Relaxed structures from a DFT study of the reaction MoO2Cl* → MoO2* + Cl* (further dissociation; following MoO2Cl2 → MoO2Cl* + Cl*; the grafted Mo is bonded to three Rh of the surface) on bare Rh(111)

They can include metastable forms and reference structures, such as a clean host or a free molecule. Learned potentials proposed many of the starting structures, and made any amorphous part.

A slab (Cl2MoO2Rh64, net moment 1.7 μB), relaxed in r2SCAN+rVV10 with the first 32 atoms held:
69
Lattice="10.7142 0 0 -5.3571 9.2788 0 0 0 22.5" pbc="T T F"
Rh 0 1.546 6
Rh 2.679 1.546 6
Rh 5.357 1.546 6
Rh 8.036 1.546 6
Rh -1.339 3.866 6
Rh 1.339 3.866 6
Rh 4.018 3.866 6
Rh 6.696 3.866 6
Rh -2.679 6.186 6
Rh 0 6.186 6
Rh 2.679 6.186 6
Rh 5.357 6.186 6
Rh -4.018 8.506 6
Rh -1.339 8.506 6
Rh 1.339 8.506 6
Rh 4.018 8.506 6
Rh 1.339 0.773 8.187
Rh 4.018 0.773 8.187
Rh 6.696 0.773 8.187
Rh 9.375 0.773 8.187
Rh 0 3.093 8.187
Rh 2.679 3.093 8.187
Rh 5.357 3.093 8.187
Rh 8.036 3.093 8.187
Rh -1.339 5.413 8.187
Rh 1.339 5.413 8.187
Rh 4.018 5.413 8.187
Rh 6.696 5.413 8.187
Rh -2.679 7.732 8.187
Rh 0 7.732 8.187
Rh 2.679 7.732 8.187
Rh 5.357 7.732 8.187
Rh 0 0.001 10.332
Rh 1.34 2.32 10.331
Rh 9.37 2.316 10.348
Rh 2.684 4.635 10.33
Rh 8.035 4.632 10.327
Rh -1.342 6.96 10.336
Rh 1.343 6.966 10.332
Rh 4.019 6.957 10.339
Rh 6.695 6.954 10.33
Rh 2.68 0.017 10.361
Rh 5.362 0.017 10.358
Rh 8.033 0.019 10.361
Rh 4.025 2.315 10.35
Rh 6.697 2.321 10.356
Rh 0.008 4.628 10.359
Rh 5.34 4.621 10.36
Rh 0.003 1.522 12.484
Rh 2.656 1.502 12.521
Rh -1.329 3.888 12.485
Rh 1.3 3.893 12.516
Rh 4.027 3.903 12.521
Rh -2.68 6.182 12.497
Rh -0.007 6.193 12.49
Rh 2.678 6.214 12.489
Rh 5.369 6.19 12.5
Rh -4.019 8.482 12.491
Rh -1.347 8.473 12.493
Rh 1.339 8.474 12.487
Rh 4.032 8.48 12.492
Rh 5.322 1.491 12.573
Rh 8.106 1.503 12.572
Rh 6.707 3.918 12.552
Cl 2.609 3.118 14.362
Mo 6.722 2.659 14.629
O 5.349 1.559 14.668
O 8.185 1.681 14.671
Cl 6.653 4.249 16.237

A slab (Cl2MoO2Rh64, net moment 1.8 μB), relaxed in r2SCAN+rVV10 with the first 32 atoms held:
69
Lattice="10.7142 0 0 -5.3571 9.2788 0 0 0 22.5" pbc="T T F"
Rh 0 1.546 6
Rh 2.679 1.546 6
Rh 5.357 1.546 6
Rh 8.036 1.546 6
Rh -1.339 3.866 6
Rh 1.339 3.866 6
Rh 4.018 3.866 6
Rh 6.696 3.866 6
Rh -2.679 6.186 6
Rh 0 6.186 6
Rh 2.679 6.186 6
Rh 5.357 6.186 6
Rh -4.018 8.506 6
Rh -1.339 8.506 6
Rh 1.339 8.506 6
Rh 4.018 8.506 6
Rh 1.339 0.773 8.187
Rh 4.018 0.773 8.187
Rh 6.696 0.773 8.187
Rh 9.375 0.773 8.187
Rh 0 3.093 8.187
Rh 2.679 3.093 8.187
Rh 5.357 3.093 8.187
Rh 8.036 3.093 8.187
Rh -1.339 5.413 8.187
Rh 1.339 5.413 8.187
Rh 4.018 5.413 8.187
Rh 6.696 5.413 8.187
Rh -2.679 7.732 8.187
Rh 0 7.732 8.187
Rh 2.679 7.732 8.187
Rh 5.357 7.732 8.187
Rh 2.68 0.002 10.337
Rh 5.357 0.007 10.331
Rh 8.033 0.002 10.329
Rh 10.713 0.001 10.331
Rh 1.345 2.322 10.331
Rh 0 4.635 10.336
Rh 2.687 4.641 10.327
Rh 8.026 4.641 10.344
Rh -1.347 6.959 10.333
Rh 4.021 6.958 10.339
Rh 4.045 2.313 10.362
Rh 6.694 2.332 10.355
Rh 9.356 2.313 10.361
Rh 5.364 4.64 10.373
Rh 6.681 6.948 10.362
Rh 1.346 6.969 10.359
Rh 5.322 1.538 12.534
Rh 8.08 1.546 12.519
Rh 0.02 1.555 12.491
Rh 2.668 1.551 12.5
Rh 3.977 3.847 12.548
Rh -1.31 3.873 12.488
Rh 1.34 3.864 12.496
Rh -2.657 6.204 12.486
Rh -0.004 6.174 12.49
Rh 2.656 6.181 12.482
Rh -4.004 8.531 12.49
Rh -1.365 8.491 12.488
Rh 1.334 8.453 12.51
Rh 4.037 8.523 12.479
Rh 6.741 3.873 12.616
Rh 5.359 6.268 12.556
Cl 6.703 0.653 14.369
O 4.89 6.251 14.613
Mo 4.897 4.48 14.697
Cl 7.15 3.936 15.035
O 3.88 3.832 15.88

A slab (Cl2MoO2Rh64, net moment 1.8 μB), relaxed in r2SCAN+rVV10 with the first 32 atoms held:
69
Lattice="10.7142 0 0 -5.3571 9.2788 0 0 0 22.5" pbc="T T F"
Rh 0 1.546 6
Rh 2.679 1.546 6
Rh 5.357 1.546 6
Rh 8.036 1.546 6
Rh -1.339 3.866 6
Rh 1.339 3.866 6
Rh 4.018 3.866 6
Rh 6.696 3.866 6
Rh -2.679 6.186 6
Rh 0 6.186 6
Rh 2.679 6.186 6
Rh 5.357 6.186 6
Rh -4.018 8.506 6
Rh -1.339 8.506 6
Rh 1.339 8.506 6
Rh 4.018 8.506 6
Rh 1.339 0.773 8.187
Rh 4.018 0.773 8.187
Rh 6.696 0.773 8.187
Rh 9.375 0.773 8.187
Rh 0 3.093 8.187
Rh 2.679 3.093 8.187
Rh 5.357 3.093 8.187
Rh 8.036 3.093 8.187
Rh -1.339 5.413 8.187
Rh 1.339 5.413 8.187
Rh 4.018 5.413 8.187
Rh 6.696 5.413 8.187
Rh -2.679 7.732 8.187
Rh 0 7.732 8.187
Rh 2.679 7.732 8.187
Rh 5.357 7.732 8.187
Rh 0.002 0.001 10.335
Rh 1.347 2.32 10.331
Rh 4.019 2.313 10.334
Rh 6.694 2.312 10.328
Rh 9.367 2.315 10.335
Rh 2.68 4.638 10.333
Rh 8.032 4.639 10.335
Rh -4.016 6.96 10.326
Rh -1.335 6.969 10.344
Rh 4.016 6.957 10.332
Rh 2.67 9.277 10.343
Rh 2.689 0.019 10.377
Rh 0.015 4.637 10.36
Rh 5.34 4.624 10.364
Rh 1.338 6.976 10.363
Rh -0.005 9.274 10.373
Rh -0.031 1.533 12.488
Rh 2.655 1.527 12.524
Rh 5.375 1.574 12.544
Rh 8.053 1.563 12.486
Rh -1.352 3.866 12.492
Rh 1.293 3.886 12.519
Rh 4.052 3.886 12.532
Rh 6.707 3.866 12.498
Rh -2.692 6.161 12.483
Rh -0.008 6.168 12.485
Rh 2.693 6.194 12.486
Rh 5.365 6.185 12.491
Rh -4.046 8.493 12.486
Rh 4.044 8.499 12.486
Rh -1.392 8.466 12.608
Rh 1.399 8.461 12.565
Cl 2.625 3.133 14.373
O 1.547 8.779 14.637
Mo 5.438 0.494 14.698
Cl -1.719 8.315 15.041
O 5.497 1.715 15.863

A slab (Cl2MoO2Rh64, net moment 1.6 μB), relaxed in r2SCAN+rVV10 with the first 32 atoms held:
69
Lattice="10.7142 0 0 -5.3571 9.2788 0 0 0 22.5" pbc="T T F"
Rh 0 1.546 6
Rh 2.679 1.546 6
Rh 5.357 1.546 6
Rh 8.036 1.546 6
Rh -1.339 3.866 6
Rh 1.339 3.866 6
Rh 4.018 3.866 6
Rh 6.696 3.866 6
Rh -2.679 6.186 6
Rh 0 6.186 6
Rh 2.679 6.186 6
Rh 5.357 6.186 6
Rh -4.018 8.506 6
Rh -1.339 8.506 6
Rh 1.339 8.506 6
Rh 4.018 8.506 6
Rh 1.339 0.773 8.187
Rh 4.018 0.773 8.187
Rh 6.696 0.773 8.187
Rh 9.375 0.773 8.187
Rh 0 3.093 8.187
Rh 2.679 3.093 8.187
Rh 5.357 3.093 8.187
Rh 8.036 3.093 8.187
Rh -1.339 5.413 8.187
Rh 1.339 5.413 8.187
Rh 4.018 5.413 8.187
Rh 6.696 5.413 8.187
Rh -2.679 7.732 8.187
Rh 0 7.732 8.187
Rh 2.679 7.732 8.187
Rh 5.357 7.732 8.187
Rh 2.671 -0.001 10.332
Rh -1.34 2.319 10.332
Rh 1.34 2.322 10.338
Rh 4.018 2.327 10.33
Rh 6.696 2.321 10.331
Rh 0.005 4.641 10.33
Rh -1.339 6.956 10.336
Rh 1.346 6.962 10.327
Rh 2.684 9.276 10.347
Rh 5.363 0.012 10.358
Rh 2.703 4.634 10.36
Rh 5.357 4.648 10.351
Rh 8.02 4.632 10.361
Rh 4.016 6.959 10.356
Rh 6.679 6.955 10.358
Rh 5.343 9.268 10.36
Rh 2.655 1.531 12.488
Rh 5.353 1.498 12.517
Rh 0.015 1.572 12.492
Rh 8.055 1.561 12.484
Rh -1.319 3.876 12.491
Rh 1.33 3.874 12.5
Rh 3.981 3.856 12.522
Rh 6.747 3.869 12.522
Rh -2.647 6.195 12.493
Rh 0.004 6.186 12.496
Rh -3.99 8.522 12.487
Rh -1.342 8.495 12.49
Rh 1.316 8.503 12.485
Rh 2.629 6.17 12.552
Rh 5.424 6.183 12.572
Rh 4.021 8.588 12.571
Cl 5.37 3.022 14.361
Mo 3.715 6.815 14.629
O 5.355 6.177 14.667
O 3.834 8.57 14.67
Cl 2.382 5.961 16.246

A slab (Cl2MoO2Rh64, net moment 1.6 μB), relaxed in r2SCAN+rVV10 with the first 32 atoms held:
69
Lattice="10.7142 0 0 -5.3571 9.2788 0 0 0 22.5" pbc="T T F"
Rh 0 1.546 6
Rh 2.679 1.546 6
Rh 5.357 1.546 6
Rh 8.036 1.546 6
Rh -1.339 3.866 6
Rh 1.339 3.866 6
Rh 4.018 3.866 6
Rh 6.696 3.866 6
Rh -2.679 6.186 6
Rh 0 6.186 6
Rh 2.679 6.186 6
Rh 5.357 6.186 6
Rh -4.018 8.506 6
Rh -1.339 8.506 6
Rh 1.339 8.506 6
Rh 4.018 8.506 6
Rh 1.339 0.773 8.187
Rh 4.018 0.773 8.187
Rh 6.696 0.773 8.187
Rh 9.375 0.773 8.187
Rh 0 3.093 8.187
Rh 2.679 3.093 8.187
Rh 5.357 3.093 8.187
Rh 8.036 3.093 8.187
Rh -1.339 5.413 8.187
Rh 1.339 5.413 8.187
Rh 4.018 5.413 8.187
Rh 6.696 5.413 8.187
Rh -2.679 7.732 8.187
Rh 0 7.732 8.187
Rh 2.679 7.732 8.187
Rh 5.357 7.732 8.187
Rh 0 0.001 10.332
Rh 1.34 2.32 10.331
Rh 9.37 2.316 10.348
Rh 2.684 4.636 10.33
Rh 8.035 4.632 10.327
Rh -1.342 6.96 10.336
Rh 1.342 6.965 10.332
Rh 4.019 6.957 10.339
Rh 6.695 6.954 10.33
Rh 2.679 0.017 10.361
Rh 5.361 0.017 10.358
Rh 8.033 0.019 10.361
Rh 4.025 2.315 10.35
Rh 6.697 2.321 10.356
Rh 0.007 4.628 10.358
Rh 5.34 4.621 10.361
Rh 0.003 1.522 12.485
Rh 2.656 1.502 12.521
Rh -1.33 3.888 12.485
Rh 1.3 3.894 12.516
Rh 4.027 3.903 12.521
Rh -2.68 6.182 12.497
Rh -0.007 6.193 12.49
Rh 2.678 6.214 12.488
Rh 5.369 6.19 12.5
Rh -4.019 8.483 12.491
Rh -1.347 8.474 12.493
Rh 1.339 8.474 12.487
Rh 4.032 8.48 12.492
Rh 5.321 1.491 12.573
Rh 8.105 1.503 12.571
Rh 6.707 3.918 12.553
Cl 2.609 3.118 14.362
Mo 6.721 2.66 14.63
O 5.35 1.556 14.667
O 8.183 1.681 14.67
Cl 6.646 4.24 16.248

A slab (Cl2MoO2Rh64, net moment 2.3 μB), relaxed in r2SCAN+rVV10 with the first 32 atoms held:
69
Lattice="10.7142 0 0 -5.3571 9.2788 0 0 0 22.5" pbc="T T F"
Rh 0 1.546 6
Rh 2.679 1.546 6
Rh 5.357 1.546 6
Rh 8.036 1.546 6
Rh -1.339 3.866 6
Rh 1.339 3.866 6
Rh 4.018 3.866 6
Rh 6.696 3.866 6
Rh -2.679 6.186 6
Rh 0 6.186 6
Rh 2.679 6.186 6
Rh 5.357 6.186 6
Rh -4.018 8.506 6
Rh -1.339 8.506 6
Rh 1.339 8.506 6
Rh 4.018 8.506 6
Rh 1.339 0.773 8.187
Rh 4.018 0.773 8.187
Rh 6.696 0.773 8.187
Rh 9.375 0.773 8.187
Rh 0 3.093 8.187
Rh 2.679 3.093 8.187
Rh 5.357 3.093 8.187
Rh 8.036 3.093 8.187
Rh -1.339 5.413 8.187
Rh 1.339 5.413 8.187
Rh 4.018 5.413 8.187
Rh 6.696 5.413 8.187
Rh -2.679 7.732 8.187
Rh 0 7.732 8.187
Rh 2.679 7.732 8.187
Rh 5.357 7.732 8.187
Rh 0.005 0.001 10.346
Rh -1.343 2.326 10.335
Rh 1.338 2.321 10.334
Rh 6.693 2.322 10.347
Rh -2.677 4.641 10.348
Rh 2.683 4.636 10.334
Rh -1.347 6.954 10.346
Rh 1.342 6.964 10.337
Rh 6.696 6.955 10.32
Rh 2.678 9.274 10.319
Rh 2.668 0.016 10.372
Rh 5.356 0.013 10.352
Rh 4.029 2.318 10.355
Rh 0.01 4.628 10.365
Rh 5.333 4.639 10.366
Rh 4.024 6.953 10.354
Rh -0.011 1.539 12.495
Rh 2.665 1.52 12.519
Rh -1.33 3.867 12.507
Rh 1.302 3.895 12.527
Rh 4.032 3.891 12.516
Rh 6.709 3.921 12.544
Rh -2.658 6.187 12.546
Rh 0.003 6.19 12.49
Rh 2.67 6.215 12.492
Rh 5.355 6.185 12.545
Rh -4.02 8.513 12.532
Rh -1.316 8.494 12.477
Rh 1.346 8.493 12.485
Rh 3.997 8.514 12.486
Rh 5.331 1.5 12.553
Rh 8.118 1.502 12.554
Cl 2.64 3.104 14.36
Cl -4.019 7.003 14.413
Mo 7.082 2.524 14.496
O 5.545 1.618 14.633
O 7.899 3.046 15.886

A slab (Cl2MoO2Rh64, net moment 2.4 μB), relaxed in r2SCAN+rVV10 with the first 32 atoms held:
69
Lattice="10.7142 0 0 -5.3571 9.2788 0 0 0 22.5" pbc="T T F"
Rh 0 1.546 6
Rh 2.679 1.546 6
Rh 5.357 1.546 6
Rh 8.036 1.546 6
Rh -1.339 3.866 6
Rh 1.339 3.866 6
Rh 4.018 3.866 6
Rh 6.696 3.866 6
Rh -2.679 6.186 6
Rh 0 6.186 6
Rh 2.679 6.186 6
Rh 5.357 6.186 6
Rh -4.018 8.506 6
Rh -1.339 8.506 6
Rh 1.339 8.506 6
Rh 4.018 8.506 6
Rh 1.339 0.773 8.187
Rh 4.018 0.773 8.187
Rh 6.696 0.773 8.187
Rh 9.375 0.773 8.187
Rh 0 3.093 8.187
Rh 2.679 3.093 8.187
Rh 5.357 3.093 8.187
Rh 8.036 3.093 8.187
Rh -1.339 5.413 8.187
Rh 1.339 5.413 8.187
Rh 4.018 5.413 8.187
Rh 6.696 5.413 8.187
Rh -2.679 7.732 8.187
Rh 0 7.732 8.187
Rh 2.679 7.732 8.187
Rh 5.357 7.732 8.187
Rh -0.001 0.002 10.332
Rh 5.362 0.011 10.345
Rh 1.338 2.319 10.333
Rh 9.37 2.325 10.336
Rh 2.685 4.631 10.331
Rh 8.032 4.63 10.34
Rh 1.343 6.963 10.331
Rh 6.697 6.954 10.325
Rh 2.673 9.274 10.315
Rh 2.677 0.017 10.357
Rh 4.033 2.316 10.356
Rh 6.697 2.343 10.399
Rh 0.008 4.623 10.364
Rh 5.342 4.628 10.36
Rh -1.355 6.946 10.356
Rh 4.032 6.948 10.362
Rh -0.005 1.528 12.496
Rh 2.663 1.51 12.52
Rh 5.31 1.477 12.546
Rh -1.313 3.852 12.504
Rh 1.305 3.891 12.525
Rh 4.018 3.88 12.508
Rh -2.632 6.227 12.519
Rh 0.007 6.19 12.488
Rh 2.668 6.213 12.488
Rh 5.322 6.231 12.516
Rh -4.021 8.529 12.483
Rh -1.337 8.479 12.483
Rh 1.343 8.48 12.483
Rh 4.016 8.497 12.495
Rh 8.126 1.474 12.558
Rh 6.708 3.893 12.662
Cl 2.65 3.102 14.367
Cl 6.701 5.635 14.413
Mo 7.09 2.294 14.524
O 5.538 1.415 14.635
O 7.92 2.734 15.935

A slab (Cl2MoO2Rh64, net moment 2.4 μB), relaxed in r2SCAN+rVV10 with the first 32 atoms held:
69
Lattice="10.7142 0 0 -5.3571 9.2788 0 0 0 22.5" pbc="T T F"
Rh 0 1.546 6
Rh 2.679 1.546 6
Rh 5.357 1.546 6
Rh 8.036 1.546 6
Rh -1.339 3.866 6
Rh 1.339 3.866 6
Rh 4.018 3.866 6
Rh 6.696 3.866 6
Rh -2.679 6.186 6
Rh 0 6.186 6
Rh 2.679 6.186 6
Rh 5.357 6.186 6
Rh -4.018 8.506 6
Rh -1.339 8.506 6
Rh 1.339 8.506 6
Rh 4.018 8.506 6
Rh 1.339 0.773 8.187
Rh 4.018 0.773 8.187
Rh 6.696 0.773 8.187
Rh 9.375 0.773 8.187
Rh 0 3.093 8.187
Rh 2.679 3.093 8.187
Rh 5.357 3.093 8.187
Rh 8.036 3.093 8.187
Rh -1.339 5.413 8.187
Rh 1.339 5.413 8.187
Rh 4.018 5.413 8.187
Rh 6.696 5.413 8.187
Rh -2.679 7.732 8.187
Rh 0 7.732 8.187
Rh 2.679 7.732 8.187
Rh 5.357 7.732 8.187
Rh 8.035 0 10.332
Rh 10.707 0.002 10.339
Rh -1.328 2.324 10.319
Rh 1.337 2.321 10.334
Rh 2.677 4.639 10.333
Rh 8.031 4.635 10.328
Rh 1.344 6.95 10.314
Rh 6.695 6.959 10.329
Rh 2.682 0.018 10.367
Rh 5.369 0.01 10.351
Rh 4.027 2.315 10.36
Rh 6.696 2.322 10.382
Rh 0.011 4.631 10.369
Rh 5.345 4.627 10.365
Rh -1.354 6.957 10.359
Rh 4.027 6.956 10.368
Rh -0.03 1.531 12.491
Rh 2.658 1.511 12.525
Rh -1.325 3.851 12.491
Rh 1.297 3.892 12.528
Rh 4.009 3.886 12.511
Rh 6.702 3.856 12.519
Rh -2.647 6.209 12.518
Rh 0.001 6.197 12.492
Rh 2.664 6.219 12.489
Rh 5.324 6.222 12.524
Rh -4.032 8.528 12.487
Rh -1.351 8.494 12.496
Rh 4.014 8.51 12.511
Rh 5.326 1.555 12.565
Rh 8.078 1.596 12.565
Rh 1.306 8.442 12.565
Cl 2.644 3.11 14.362
Cl 6.698 5.435 14.366
Mo 7.107 0.527 14.518
O 5.567 1.429 14.642
O 7.939 0.037 15.912
